Relaxed structures from a DFT study of these cases:
- an O vacancy with added N near the interface of amorphous SiO2 on amorphous InGaZnO4
- an O vacancy near the interface of amorphous SiO2 on amorphous InGaZnO4

They can include metastable forms and reference structures, such as a clean host or a free molecule. Learned potentials proposed many of the starting structures, and made any amorphous part.

A periodic cell (Ga20In20NO149Si35Zn20, charge +4, net moment 1 μB), relaxed in r2SCAN:
245
Lattice="11 0 0 0 11 0 0 0 26.3236" pbc="T T T"
O 6.914 4.519 0.011
Si 9.374 10.049 0.087
O 7.678 9.932 0.215
O 4.765 10.254 0.153
Zn 8.957 2.09 0.407
O 9.858 0.498 0.476
O 6.801 1.876 0.497
Zn 0.482 5.805 0.507
O 1.611 7.452 0.493
O 4.712 3.681 0.643
Ga 6.334 0.12 0.74
O 2.18 2.461 0.75
O 2.104 10.352 0.838
In 5.425 5.775 0.904
O 9.577 6.031 0.968
O 10.076 9.005 1.148
O 6.593 7.498 1.155
In 8.601 7.598 1.769
Ga 0.995 8.739 1.817
Zn 3.078 3.831 1.948
O 9.219 3.251 1.964
O 1.177 4.733 2.127
In 1.955 0.963 2.201
O 6.115 10.832 2.536
Zn 4.69 9.381 2.633
Ga 10.821 3.595 2.741
O 4.35 5.405 2.704
O 2.82 8.446 2.809
O 0.124 7.478 3.048
Zn 7.968 2.42 3.054
O 0.784 10.222 3.197
O 0.551 2.026 3.341
O 3.561 10.936 3.369
O 3.276 2.554 3.502
O 6.203 2.87 3.49
O 8.214 8.565 3.582
Ga 5.578 4.554 3.829
O 7.056 5.657 3.842
Zn 0.97 5.906 3.757
Zn 3.753 7.006 3.76
Zn 7.546 10.335 3.816
In 5.098 1.201 4.04
Ga 2.329 9.772 4.119
O 8.583 0.973 4.17
O 5.205 8.274 4.271
O 10.474 4.491 4.407
In 10.677 0.641 4.625
In 10.043 8.183 4.65
Zn 6.932 7.462 4.779
O 2.453 6.169 4.982
In 8.537 4.951 5.117
Ga 2.657 2.174 5.209
O 6.338 10.939 5.332
O 1.739 0.597 5.5
O 4.855 4.665 5.532
O 8.709 6.933 5.75
O 2.734 9.057 5.728
O 10.123 9.933 5.655
O 4.367 1.886 6.011
Zn 5.121 9.383 5.954
O 0.271 7.24 6.137
O 7.456 3.426 6.171
Zn 10.9 3.563 6.192
In 7.853 1.232 6.299
O 1.873 3.527 6.281
Ga 3.163 4.972 6.274
O 10.01 1.812 6.378
Ga 2.013 7.571 6.547
Ga 5.581 3.476 6.811
O 6.298 7.998 6.884
O 9.569 4.779 7.146
In 2.202 10.514 7.31
O 3.269 6.464 7.427
Ga 10.091 6.601 7.389
Zn 10.024 10.18 7.503
O 4.377 10.127 7.629
O 6.233 1.933 7.797
O 3.89 3.895 7.846
O 8.14 10.549 7.775
Ga 4.723 0.904 7.924
Zn 5.278 6.687 7.932
Ga 7.527 8.816 7.963
Ga 8.091 4.095 8.139
O 6.324 4.853 8.162
O 1.738 8.634 8.232
O 0.426 0.038 8.392
O 2.917 1.233 8.409
Zn 10.39 1.708 8.364
Ga 2.348 3.002 8.433
O 8.927 7.613 8.451
O 0.494 6.136 8.665
O 8.567 2.382 8.771
O 0.528 3.244 8.795
In 2.393 6.98 9.448
Ga 7.154 1.435 9.633
Zn 4.794 4.205 9.596
O 4.587 7.585 9.554
O 5.521 0.489 9.73
Ga 10.81 4.752 9.655
O 8.887 5.077 9.758
O 7.104 8.71 9.817
Zn 0.95 9.646 9.967
In 4.86 9.564 9.992
Ga 8.112 6.917 10.089
O 3.007 3.074 10.244
O 6.353 3.147 10.434
O 3.669 5.547 10.487
O 2.846 10.198 10.755
O 10.421 10.523 10.775
In 2.589 1.202 10.92
O 8.101 0.765 11.125
O 6.74 6.034 11.132
O 1.443 8.024 11.093
In 8.584 9.648 11.061
O 0.588 5.107 11.284
Ga 4.933 6.69 11.433
O 9.156 7.528 11.487
Zn 2.532 4.397 11.567
Ga 10.053 1.191 11.674
O 9.518 3.054 11.738
In 8.031 4.419 11.708
N 6.273 2.958 11.804
O 0.841 1.797 11.958
O 4.764 8.571 11.979
O 5.057 2.584 12.102
In 0.13 6.946 12.377
In 2.644 8.987 12.746
Zn 0.07 3.854 12.773
O 7.525 9.544 12.867
O 3.248 1.108 12.967
O 4.317 6.004 13.03
O 5.735 0.235 13.215
O 9.737 0.203 13.321
Zn 7.697 0.553 13.252
Si 4.743 1.481 13.411
O 2.167 4.431 13.43
O 9.91 5.457 13.542
Ga 5.727 9.26 13.459
O 1.969 7.089 13.594
Zn 8.421 7.95 13.573
O 10.29 8.498 13.61
O 1.191 10.323 13.725
Si 2.976 5.796 13.908
In 1.475 1.478 14.065
Si 10.62 10.012 14.058
O 10.731 2.687 14.3
O 6.529 7.773 14.357
O 4.035 9.381 14.415
O 7.962 2.116 14.45
O 4.858 2.298 14.736
O 6.494 5.144 14.788
Si 9.391 2.543 15.168
Si 9.632 5.458 15.167
Si 6.869 6.576 15.396
O 8.547 6.667 15.374
In 6.442 3.276 15.468
O 3.406 5.704 15.481
O 10.247 10.133 15.631
O 8.94 4.052 15.665
O 2.053 1.952 15.912
O 10.967 5.629 16.037
Si 4.046 9.733 16.024
O 5.365 10.672 16.187
O 9.693 1.587 16.42
O 2.736 10.505 16.533
O 7.854 10.788 16.592
Si 9.455 0.009 16.731
O 6.407 6.857 16.902
O 4.289 8.429 16.907
O 4.56 3.842 17.005
Si 3.492 5.126 16.981
Si 2.401 0.995 17.135
Si 6.449 0.222 17.235
O 6.251 1.907 17.257
O 2.011 4.727 17.495
Si 0.519 5.385 17.555
Si 5.165 7.41 17.795
O 3.723 1.497 17.968
Si 4.882 2.579 17.997
O 4.177 6.149 18.036
O 1.23 0.936 18.223
O 0.589 6.854 18.226
O 9.956 10.656 18.207
O 10.52 4.427 18.397
O 6.274 10.719 18.743
Si 10.905 0.65 19.085
O 5.797 8.133 19.105
O 10.017 1.985 19.321
O 5.354 3.06 19.442
O 2.574 8.031 19.549
Si 10.315 3.512 19.73
Si 1.131 7.297 19.677
Si 5.803 9.607 19.839
O 4.271 9.885 20.262
O 3.14 3.984 20.43
O 0.137 8.338 20.418
O 0.313 10.976 20.473
O 0.67 3.461 20.596
O 1.324 5.975 20.578
Si 4.71 3.825 20.719
O 9.111 4.094 20.67
Si 3.294 8.735 20.826
O 5.316 5.318 20.857
Si 1.766 4.516 21.079
O 6.668 9.725 21.191
Si 0.595 9.63 21.304
O 4.073 7.593 21.68
O 2.155 9.451 21.708
O 4.975 2.986 22.065
Si 5.03 6.358 22.066
Si 8.839 3.925 22.258
O 7.567 2.976 22.53
O 6.477 6.925 22.455
O 1.921 4.601 22.685
O 10.82 9.736 22.693
Si 6.733 10.315 22.726
O 6.071 0.787 22.829
O 8.903 7.973 22.846
O 10.219 3.409 22.934
Si 6.139 2.376 23.006
O 8.537 5.347 23.047
O 8.316 10.535 23.037
Si 7.859 6.826 23.234
O 4.369 5.507 23.306
Si 9.425 9.421 23.379
O 6.059 9.349 23.819
Si 2.923 5.001 23.875
Si 10.614 3.416 24.505
O 5.833 2.789 24.56
O 2.354 6.307 24.677
O 0.764 2.323 24.822
O 3 3.67 24.828
O 7.591 6.887 24.852
O 9.694 9.407 24.969
O 2.884 9.052 25.072
O 3.013 0.877 25.178
O 9.142 3.141 25.197
O 10.923 4.892 25.152
Si 2.268 2.333 25.441
In 8.74 5.222 25.604
In 6.184 8.415 25.589
Si 2.786 7.522 25.654
Si 3.175 10.422 25.917
Si 6.004 3.165 26.118
O 4.338 7.204 26.119

A periodic cell (Ga20In20NO149Si35Zn20, charge +4, net moment 1 μB), relaxed in r2SCAN:
245
Lattice="11 0 0 0 11 0 0 0 26.3236" pbc="T T T"
O 6.936 4.536 0.04
Si 9.389 10.069 0.081
O 7.689 9.952 0.179
O 4.752 10.252 0.188
Zn 8.936 2.099 0.415
O 9.855 0.513 0.514
O 6.793 1.883 0.453
Zn 0.505 5.793 0.503
O 1.624 7.445 0.495
Ga 6.337 0.13 0.72
O 2.191 2.455 0.745
O 4.72 3.706 0.653
O 2.085 10.344 0.812
In 5.458 5.792 0.944
O 9.603 6.005 0.984
O 10.083 9.004 1.126
O 6.653 7.498 1.155
In 8.658 7.586 1.796
Ga 0.997 8.737 1.81
Zn 3.086 3.832 1.946
O 9.209 3.219 2
O 1.182 4.723 2.124
In 1.922 0.953 2.174
O 6.115 10.85 2.516
Zn 4.657 9.408 2.582
Ga 10.823 3.588 2.739
O 4.36 5.405 2.713
O 2.793 8.456 2.804
O 0.094 7.474 3.037
Zn 7.99 2.364 3.108
O 0.777 10.235 3.164
O 3.541 10.95 3.334
O 0.568 2.032 3.366
O 3.299 2.582 3.513
O 6.218 2.851 3.485
O 8.231 8.555 3.607
Zn 3.752 7.018 3.737
Ga 5.572 4.526 3.834
Zn 0.96 5.907 3.754
Zn 7.49 10.297 3.809
O 7.042 5.647 3.852
In 5.08 1.203 4.031
Ga 2.311 9.795 4.115
O 8.591 0.892 4.201
O 5.203 8.29 4.213
O 10.473 4.483 4.398
In 10.684 0.616 4.626
In 10.048 8.162 4.678
Zn 6.908 7.448 4.772
O 2.47 6.151 4.949
In 8.534 4.941 5.107
Ga 2.652 2.174 5.197
O 6.29 10.922 5.312
O 1.762 0.582 5.475
O 4.844 4.622 5.533
O 2.744 9.038 5.703
O 10.447 9.857 5.698
O 8.7 6.925 5.768
Zn 5.078 9.359 5.926
O 4.339 1.863 6.024
O 7.469 3.38 6.139
O 0.281 7.115 6.102
Zn 10.899 3.527 6.162
In 7.824 1.192 6.311
O 1.875 3.513 6.299
Ga 3.16 4.958 6.26
O 10.013 1.775 6.384
Ga 2.002 7.551 6.504
Ga 5.584 3.476 6.843
O 6.25 7.953 6.836
O 9.583 4.737 7.114
In 2.163 10.493 7.282
O 3.245 6.445 7.405
Ga 10.085 6.557 7.38
Zn 10.046 10.162 7.502
O 4.344 10.109 7.615
O 8.168 10.433 7.605
O 6.225 1.886 7.767
Ga 4.686 0.897 7.871
O 3.908 3.901 7.893
Zn 5.282 6.601 7.907
Ga 7.516 8.741 7.894
Ga 8.088 4.036 8.065
O 6.369 4.863 8.058
O 1.69 8.61 8.191
O 0.429 0.037 8.42
O 2.882 1.222 8.408
Zn 10.357 1.695 8.377
Ga 2.352 3.007 8.42
O 8.909 7.565 8.445
O 0.469 6.112 8.679
O 8.531 2.345 8.788
O 0.534 3.212 8.816
In 2.364 6.957 9.406
O 4.544 7.566 9.496
Ga 10.79 4.714 9.644
O 5.395 0.5 9.731
Ga 6.993 1.533 9.73
Zn 4.782 4.078 9.732
O 8.887 5.035 9.699
O 7.052 8.732 9.743
In 4.855 9.542 9.903
Zn 0.892 9.618 9.942
Ga 8.114 6.861 10.062
O 3.016 3.049 10.267
O 6.261 3.084 10.44
O 3.601 5.548 10.514
O 10.344 10.487 10.737
In 2.607 1.147 10.813
O 2.837 10.143 10.757
O 6.677 6.029 10.947
In 8.498 9.633 11.006
O 8.015 0.738 11.149
O 1.406 8.01 11.053
In 7.772 4.116 11.326
O 0.54 5.061 11.294
Ga 4.931 6.696 11.287
O 9.127 7.515 11.464
Ga 10.029 1.152 11.624
Zn 2.443 4.354 11.555
O 9.442 2.982 11.704
O 0.85 1.723 11.88
O 4.763 8.514 11.96
In 0.14 6.94 12.349
Zn 10.857 3.889 12.733
N 5.167 4.258 12.737
In 2.65 8.986 12.685
O 3.319 1.169 12.899
O 7.53 9.483 12.872
O 6.31 4.221 13.112
O 4.457 5.973 13.054
O 5.748 0.137 13.243
Zn 7.72 0.504 13.241
O 9.756 0.198 13.307
O 2.258 4.416 13.433
O 2.086 7.074 13.499
Zn 8.453 7.84 13.477
Ga 5.763 9.095 13.456
O 10.041 5.537 13.614
O 10.312 8.482 13.586
Si 4.688 1.206 13.675
O 1.206 10.317 13.706
Si 3.021 5.774 13.909
In 1.448 1.501 13.95
Si 10.628 9.996 14.039
O 10.736 2.693 14.252
O 6.602 7.622 14.318
O 4.073 9.345 14.423
O 7.97 2.075 14.452
O 4.974 2.353 14.653
Si 9.408 2.523 15.133
Si 9.711 5.472 15.21
In 6.557 3.318 15.488
O 3.418 5.751 15.478
O 8.623 6.661 15.455
O 8.96 4.048 15.596
O 6.336 5.266 15.632
Si 6.972 6.711 15.628
O 10.221 10.112 15.607
O 2.202 1.938 15.752
Si 4.032 9.715 16.037
O 0.033 5.589 16.096
O 5.343 10.687 16.177
O 9.717 1.573 16.386
O 2.702 10.502 16.463
O 7.843 10.802 16.628
Si 9.453 10.998 16.718
Si 2.413 1.012 17.036
O 4.473 3.78 16.978
Si 3.591 5.17 16.975
O 6.612 7.471 16.994
O 4.213 8.479 17.019
O 6.232 1.907 17.248
Si 6.426 0.226 17.25
O 2.116 4.87 17.577
Si 0.584 5.413 17.616
O 3.715 1.449 17.936
Si 5.239 7.546 17.858
O 1.179 1.04 18.048
Si 4.847 2.568 17.981
O 4.452 6.14 17.951
O 9.98 10.657 18.188
O 0.555 6.889 18.274
O 10.614 4.402 18.428
O 6.197 10.731 18.754
Si 10.953 0.667 19.021
O 10.049 1.972 19.339
O 5.716 8.18 19.267
O 5.314 3.071 19.421
O 2.562 8.006 19.623
Si 1.095 7.312 19.732
Si 10.365 3.495 19.757
Si 5.74 9.68 19.922
O 3.15 4.084 20.422
O 0.103 8.369 20.449
O 4.207 9.934 20.365
O 0.505 10.978 20.351
O 0.708 3.432 20.642
O 1.238 5.977 20.625
Si 4.714 3.865 20.704
O 9.144 4.089 20.664
O 5.361 5.339 20.867
Si 3.274 8.727 20.901
Si 1.765 4.537 21.107
O 6.636 9.834 21.244
Si 0.599 9.675 21.291
O 4.077 7.593 21.737
O 2.115 9.398 21.796
O 4.965 3.007 22.042
Si 5.063 6.369 22.086
Si 8.849 3.947 22.252
O 7.556 3.023 22.52
O 6.503 6.964 22.467
O 10.733 9.922 22.603
O 1.95 4.612 22.706
O 8.922 8.039 22.845
Si 6.681 10.37 22.797
O 6.031 0.844 22.914
O 10.214 3.41 22.94
Si 6.125 2.437 23.013
O 8.577 5.389 23.011
O 8.255 10.585 23.136
Si 7.901 6.863 23.223
O 4.413 5.498 23.32
Si 9.413 9.499 23.378
Si 2.965 4.994 23.89
O 5.992 9.378 23.855
Si 10.621 3.422 24.508
O 5.826 2.894 24.551
O 2.4 6.291 24.702
O 0.772 2.328 24.819
O 3.026 3.653 24.828
O 7.641 6.909 24.843
O 9.761 9.47 24.954
O 10.936 4.901 25.142
O 2.902 9.04 25.07
O 3.02 0.868 25.168
O 9.152 3.154 25.21
Si 2.279 2.325 25.435
In 8.755 5.235 25.612
In 6.214 8.41 25.6
Si 2.813 7.518 25.672
Si 3.176 10.414 25.912
Si 6.008 3.199 26.12
O 4.364 7.219 26.157

A periodic cell (Ga20In20NO149Si35Zn20, charge +3, net moment 2 μB), relaxed in r2SCAN:
245
Lattice="11 0 0 0 11 0 0 0 26.3236" pbc="T T T"
O 6.92 4.524 -0.003
Si 9.364 10.065 0.123
O 4.767 10.248 0.09
O 7.67 9.947 0.204
O 6.771 1.868 0.419
O 9.832 0.514 0.54
Zn 8.899 2.108 0.491
Zn 0.473 5.769 0.549
O 1.583 7.444 0.493
O 4.691 3.711 0.581
Ga 6.309 0.129 0.714
O 2.177 2.476 0.717
O 2.11 10.376 0.794
In 5.419 5.778 0.888
O 9.565 5.986 0.985
O 6.62 7.475 1.147
O 10.037 8.989 1.172
In 8.613 7.552 1.818
Ga 0.948 8.698 1.846
Zn 3.041 3.839 1.933
O 9.121 3.185 2.099
In 1.888 0.966 2.152
O 1.099 4.697 2.175
O 6.05 10.794 2.491
Zn 4.598 9.376 2.613
O 4.31 5.395 2.659
Ga 10.735 3.572 2.82
O 2.729 8.439 2.814
O 0.038 7.435 3.063
O 0.739 10.228 3.116
O 6.05 2.825 3.2
Zn 7.882 2.37 3.25
O 3.495 10.924 3.323
O 0.528 2.015 3.395
O 3.19 2.543 3.454
O 8.175 8.501 3.643
Zn 3.687 6.981 3.715
Ga 5.542 4.492 3.76
Zn 0.864 5.858 3.826
Zn 7.403 10.242 3.808
O 7.001 5.619 3.885
In 5.02 1.201 3.985
Ga 2.248 9.808 4.128
O 8.549 0.804 4.179
O 5.144 8.242 4.217
O 10.374 4.456 4.484
In 10.625 0.55 4.588
In 9.981 8.086 4.714
Zn 6.838 7.403 4.799
O 2.425 6.122 4.953
Ga 2.515 2.148 5.129
In 8.403 4.873 5.247
O 6.202 10.905 5.277
O 1.707 0.512 5.429
O 4.764 4.572 5.438
O 7.256 3.154 5.695
O 2.689 8.989 5.688
O 10.552 9.767 5.683
O 8.636 6.889 5.84
O 4.216 1.833 5.926
Zn 5.016 9.345 5.912
O 0.216 6.986 6.114
Ga 3.127 4.908 6.242
In 7.814 1.16 6.29
O 1.797 3.49 6.29
Zn 10.775 3.484 6.258
O 10.008 1.679 6.373
Ga 1.943 7.489 6.477
Ga 5.619 3.477 6.714
O 6.177 7.948 6.856
O 9.377 4.647 7.218
In 2.021 10.418 7.263
O 3.198 6.388 7.414
Ga 9.973 6.464 7.381
Zn 9.989 10.078 7.443
O 8.129 10.347 7.469
O 6.102 1.802 7.638
O 4.273 10.103 7.605
Ga 4.469 0.935 7.671
O 3.911 3.84 7.82
O 6.425 4.909 7.79
Zn 5.207 6.59 7.889
Ga 7.415 8.726 7.957
O 1.629 8.533 8.132
O 2.699 1.206 8.257
Ga 2.279 2.988 8.345
Zn 10.276 1.608 8.424
Ga 7.938 4.052 8.531
O 8.805 7.516 8.501
O 0.306 10.913 8.476
O 8.422 2.237 8.58
O 0.361 6.086 8.716
O 0.46 3.167 8.786
Ga 6.732 1.54 9.441
In 2.273 6.967 9.393
O 4.541 7.563 9.537
O 4.986 0.716 9.711
Zn 4.688 4.091 9.683
Ga 10.796 4.643 9.684
O 6.923 9.051 9.73
In 4.776 9.613 9.833
O 8.931 4.966 9.877
O 6.467 3.365 10.006
Zn 0.844 9.713 10.077
O 2.994 3.083 10.164
Ga 8.482 6.747 10.165
O 3.512 5.557 10.504
O 2.769 10.143 10.726
In 2.956 1.161 10.831
O 10.281 10.635 10.869
O 7.523 0.867 10.962
In 8.348 9.919 11.017
O 6.693 6.161 11.111
O 1.381 8.028 11.057
O 0.52 5.03 11.346
Ga 4.7 6.805 11.363
Zn 2.377 4.305 11.536
O 9.2 7.655 11.515
O 9.555 2.706 11.662
In 7.535 2.871 11.81
Ga 10.495 1.106 11.978
O 1.185 1.817 11.998
N 7.12 5.36 12.037
O 4.756 8.652 11.961
In 0.197 6.981 12.431
Zn 10.595 3.963 12.713
O 3.589 1.292 12.833
In 2.689 9.022 12.758
O 7.62 9.555 12.918
O 5.883 2.781 12.972
O 4.487 6.012 13.004
O 5.906 0.158 13.517
O 9.846 0.171 13.499
O 2.457 4.298 13.46
O 2.114 6.989 13.486
Zn 8.528 7.924 13.501
Ga 5.777 9.213 13.483
Si 5.016 1.508 13.556
O 10.071 5.61 13.653
O 10.393 8.482 13.727
O 1.322 10.291 13.686
Zn 7.859 0.28 13.918
Si 3.154 5.757 13.884
In 1.956 2.175 14.004
O 10.819 2.755 14.204
Si 10.815 9.985 14.168
O 6.649 7.7 14.256
O 8.105 2.188 14.477
O 4.109 9.288 14.472
O 4.712 2.022 15.043
Si 9.547 2.632 15.193
O 6.471 5.212 15.215
In 6.317 3.267 15.252
Si 9.758 5.569 15.258
O 3.508 5.719 15.47
Si 6.968 6.683 15.492
O 8.633 6.724 15.484
O 9.136 4.127 15.696
O 10.434 10.115 15.749
O 1.986 2.131 15.992
Si 4.085 9.758 16.05
O 0.1 5.775 16.106
O 5.491 10.545 16.274
O 9.87 1.625 16.397
O 2.812 10.663 16.402
O 7.968 10.892 16.469
Si 9.588 0.063 16.74
O 6.49 7.315 16.883
O 4.592 3.844 17
Si 3.616 5.173 16.988
Si 2.444 1.09 17.109
O 4.14 8.514 17.059
Si 6.561 0.233 17.24
O 6.314 1.89 17.266
O 2.13 4.865 17.549
Si 0.64 5.517 17.613
Si 5.196 7.557 17.823
O 3.763 1.535 17.985
Si 4.956 2.588 17.976
O 4.383 6.173 18.003
O 1.285 0.909 18.212
O 0.7 6.989 18.276
O 9.946 10.749 18.265
O 10.628 4.558 18.441
O 6.48 10.72 18.758
Si 10.961 0.723 19.101
O 5.806 8.195 19.187
O 10.11 2.087 19.296
O 5.42 3.116 19.416
O 2.692 8.129 19.615
Si 10.386 3.607 19.739
Si 1.247 7.401 19.73
Si 5.914 9.675 19.879
O 4.394 10.006 20.33
O 3.187 4.022 20.389
O 0.351 0.072 20.51
O 0.247 8.43 20.475
O 0.719 3.539 20.631
O 1.426 6.053 20.593
Si 4.758 3.876 20.685
O 9.168 4.163 20.675
O 5.323 5.383 20.864
Si 3.402 8.856 20.885
Si 1.842 4.579 21.073
O 6.79 9.768 21.223
Si 0.679 9.738 21.349
O 2.249 9.595 21.735
O 4.145 7.693 21.75
O 5.008 3.02 22.024
Si 5.078 6.419 22.087
Si 8.879 3.977 22.259
O 6.546 6.957 22.444
O 7.588 3.048 22.505
O 1.998 4.649 22.672
O 10.893 9.806 22.735
O 6.133 0.832 22.823
Si 6.811 10.364 22.755
O 8.965 8.034 22.872
Si 6.168 2.426 22.979
O 10.225 3.418 22.958
O 8.601 5.4 23.057
O 8.389 10.602 23.084
Si 7.918 6.88 23.244
O 4.425 5.562 23.332
Si 9.493 9.479 23.416
O 6.13 9.386 23.829
Si 2.977 5.026 23.881
O 5.836 2.854 24.515
Si 10.621 3.408 24.531
O 2.381 6.306 24.695
O 0.783 2.318 24.796
O 3.024 3.671 24.796
O 7.628 6.92 24.855
O 9.749 9.454 25.005
O 3.034 0.889 25.137
O 2.862 9.051 25.051
O 9.166 3.126 25.249
O 10.939 4.887 25.166
Si 2.288 2.34 25.412
In 8.744 5.223 25.598
In 6.202 8.433 25.604
Si 2.776 7.536 25.671
Si 3.173 10.431 25.881
Si 5.994 3.183 26.086
O 4.33 7.245 26.151

A periodic cell (Ga20In20NO149Si35Zn20, charge +3, net moment 2 μB), relaxed in r2SCAN:
245
Lattice="11 0 0 0 11 0 0 0 26.3236" pbc="T T T"
O 6.897 4.524 0.019
Si 9.345 10.076 0.11
O 4.741 10.248 0.14
O 7.649 9.941 0.195
O 6.74 1.87 0.417
O 9.789 0.532 0.516
Zn 8.86 2.128 0.549
Zn 0.468 5.782 0.541
O 1.584 7.447 0.502
O 4.664 3.722 0.597
Ga 6.302 0.131 0.726
O 2.175 2.459 0.747
O 2.084 10.361 0.827
In 5.412 5.785 0.908
O 9.563 6.007 0.988
O 6.601 7.492 1.162
O 10.04 9.016 1.162
In 8.608 7.579 1.804
Ga 0.975 8.729 1.839
Zn 3.053 3.835 1.953
O 9.117 3.227 2.135
In 1.932 0.968 2.203
O 1.127 4.709 2.153
O 6.09 10.8 2.51
Zn 4.652 9.368 2.621
O 4.326 5.397 2.684
Ga 10.765 3.585 2.8
O 2.778 8.438 2.817
O 0.084 7.458 3.05
O 6.071 2.829 3.21
O 0.78 10.223 3.17
Zn 7.918 2.423 3.348
O 3.544 10.923 3.347
O 0.52 2.013 3.361
O 3.213 2.539 3.492
O 8.207 8.517 3.629
Zn 3.732 6.988 3.743
Ga 5.576 4.5 3.767
Zn 0.929 5.887 3.796
Zn 7.476 10.269 3.799
O 7.032 5.634 3.862
In 5.076 1.194 4.014
Ga 2.308 9.784 4.136
O 8.598 0.825 4.201
O 5.183 8.251 4.235
O 10.453 4.493 4.461
In 10.682 0.582 4.621
In 10.028 8.123 4.694
Zn 6.887 7.416 4.792
O 2.458 6.133 4.968
Ga 2.638 2.155 5.207
In 8.477 4.912 5.198
O 6.279 10.899 5.298
O 4.81 4.572 5.45
O 1.764 0.553 5.479
O 7.363 3.177 5.656
O 2.754 9.017 5.719
O 10.456 9.82 5.696
O 8.694 6.904 5.806
Zn 5.083 9.362 5.931
O 4.335 1.838 5.989
O 0.269 7.081 6.12
Zn 10.877 3.527 6.199
In 7.861 1.156 6.302
O 1.882 3.499 6.333
Ga 3.185 4.941 6.263
O 10.047 1.751 6.37
Ga 1.994 7.528 6.517
Ga 5.686 3.47 6.706
O 6.261 7.973 6.843
O 9.49 4.676 7.179
In 2.208 10.481 7.298
O 3.269 6.431 7.407
Ga 10.06 6.509 7.393
Zn 10.084 10.133 7.501
O 4.38 10.134 7.637
O 8.204 10.422 7.612
O 6.277 1.913 7.683
O 6.522 4.927 7.737
Ga 4.722 0.94 7.843
O 3.986 3.885 7.862
Zn 5.291 6.617 7.903
Ga 7.534 8.74 7.902
O 1.71 8.592 8.19
O 0.466 0.014 8.415
O 2.913 1.239 8.391
Zn 10.421 1.681 8.357
Ga 2.391 3.022 8.396
Ga 8.064 4.084 8.381
O 8.915 7.556 8.464
O 8.597 2.306 8.719
O 0.488 6.091 8.663
O 0.572 3.207 8.847
In 2.397 6.97 9.417
O 4.584 7.587 9.509
O 5.467 0.569 9.701
Ga 7.066 1.575 9.687
Zn 4.783 4.058 9.703
Ga 10.846 4.719 9.683
O 8.936 5.094 9.797
O 7.087 8.766 9.761
In 4.867 9.591 9.914
O 6.552 3.359 10.038
Zn 0.906 9.643 9.966
Ga 8.127 6.944 10.118
O 3.054 3.063 10.262
O 3.664 5.536 10.47
O 2.832 10.184 10.729
O 10.358 10.575 10.73
In 2.544 1.183 10.837
O 6.72 6.08 11.048
In 8.519 9.718 11.017
O 1.423 8.03 11.057
O 8.024 0.833 11.161
O 0.595 5.104 11.311
Ga 4.928 6.709 11.373
In 7.802 4.226 11.47
O 9.16 7.601 11.488
Zn 2.517 4.396 11.571
Ga 10.02 1.226 11.661
O 9.46 3.067 11.736
O 0.828 1.806 11.911
O 4.765 8.599 11.935
N 5.388 2.826 12.419
In 0.14 6.978 12.381
In 2.658 9.004 12.709
Zn 10.948 3.917 12.774
O 3.275 1.195 12.876
O 6.156 3.699 12.861
O 7.523 9.557 12.852
O 4.349 6.069 13.017
O 5.713 0.203 13.203
O 9.73 0.224 13.303
Zn 7.686 0.547 13.266
O 2.227 4.453 13.438
Ga 5.734 9.217 13.437
Si 4.739 1.439 13.461
Zn 8.441 7.941 13.502
O 10.015 5.549 13.601
O 1.993 7.123 13.564
O 10.305 8.53 13.623
O 1.2 10.368 13.692
Si 3.008 5.837 13.889
In 1.485 1.543 13.997
Si 10.63 10.051 14.045
O 10.704 2.689 14.262
O 6.58 7.733 14.298
O 4.055 9.356 14.419
O 7.94 2.102 14.486
O 4.822 2.165 14.846
Si 9.381 2.566 15.161
O 6.352 5.238 15.238
Si 9.672 5.503 15.196
In 6.405 3.284 15.436
O 8.576 6.693 15.417
O 3.394 5.764 15.475
Si 6.91 6.691 15.508
O 8.949 4.087 15.613
O 10.255 10.191 15.621
O 2.026 2.02 15.862
Si 4.029 9.75 16.02
O 10.988 5.643 16.095
O 5.382 10.634 16.212
O 9.692 1.63 16.429
O 2.72 10.577 16.437
O 7.859 10.817 16.635
Si 9.46 0.048 16.733
O 6.504 7.287 16.939
O 4.512 3.833 16.98
Si 3.536 5.175 16.963
O 4.162 8.489 16.992
Si 2.385 1.051 17.073
Si 6.439 0.234 17.258
O 6.233 1.913 17.265
O 2.064 4.827 17.547
Si 0.55 5.426 17.602
Si 5.167 7.531 17.82
O 3.701 1.506 17.942
Si 4.857 2.593 17.977
O 4.329 6.16 17.981
O 1.216 0.988 18.165
O 9.971 10.681 18.205
O 0.573 6.903 18.264
O 10.57 4.445 18.442
O 6.232 10.757 18.775
Si 10.928 0.678 19.069
O 5.714 8.193 19.197
O 10.03 2 19.341
O 5.321 3.097 19.419
O 2.568 8.036 19.614
Si 1.109 7.329 19.72
Si 10.334 3.523 19.762
Si 5.757 9.673 19.897
O 0.391 0.001 20.44
O 3.127 4.057 20.416
O 0.115 8.375 20.45
O 4.229 9.943 20.352
O 0.676 3.457 20.647
O 1.261 5.992 20.608
Si 4.693 3.863 20.701
O 9.126 4.107 20.694
O 5.317 5.345 20.872
Si 3.28 8.753 20.891
Si 1.754 4.545 21.098
O 6.649 9.789 21.228
Si 0.586 9.671 21.322
O 4.069 7.612 21.735
O 2.125 9.442 21.776
O 4.944 2.994 22.03
Si 5.034 6.373 22.094
Si 8.828 3.941 22.279
O 7.531 3.016 22.519
O 6.484 6.942 22.471
O 1.924 4.631 22.695
O 10.765 9.836 22.675
Si 6.696 10.351 22.773
O 6.036 0.823 22.875
O 8.901 8.015 22.873
Si 6.102 2.418 23
O 10.173 3.386 22.987
O 8.547 5.375 23.056
O 8.273 10.571 23.101
O 4.376 5.509 23.326
Si 7.867 6.853 23.253
Si 9.405 9.472 23.407
O 6.016 9.362 23.837
Si 2.925 5.003 23.892
O 5.785 2.878 24.528
Si 10.583 3.393 24.558
O 2.356 6.3 24.7
O 0.745 2.304 24.835
O 2.979 3.655 24.814
O 7.594 6.904 24.866
O 9.714 9.458 24.988
O 2.852 9.048 25.07
O 3 0.873 25.163
O 10.912 4.88 25.171
O 9.133 3.127 25.288
Si 2.254 2.324 25.442
In 8.724 5.222 25.621
In 6.175 8.428 25.613
Si 2.767 7.527 25.673
Si 3.152 10.421 25.912
Si 5.964 3.189 26.1
O 4.322 7.229 26.142
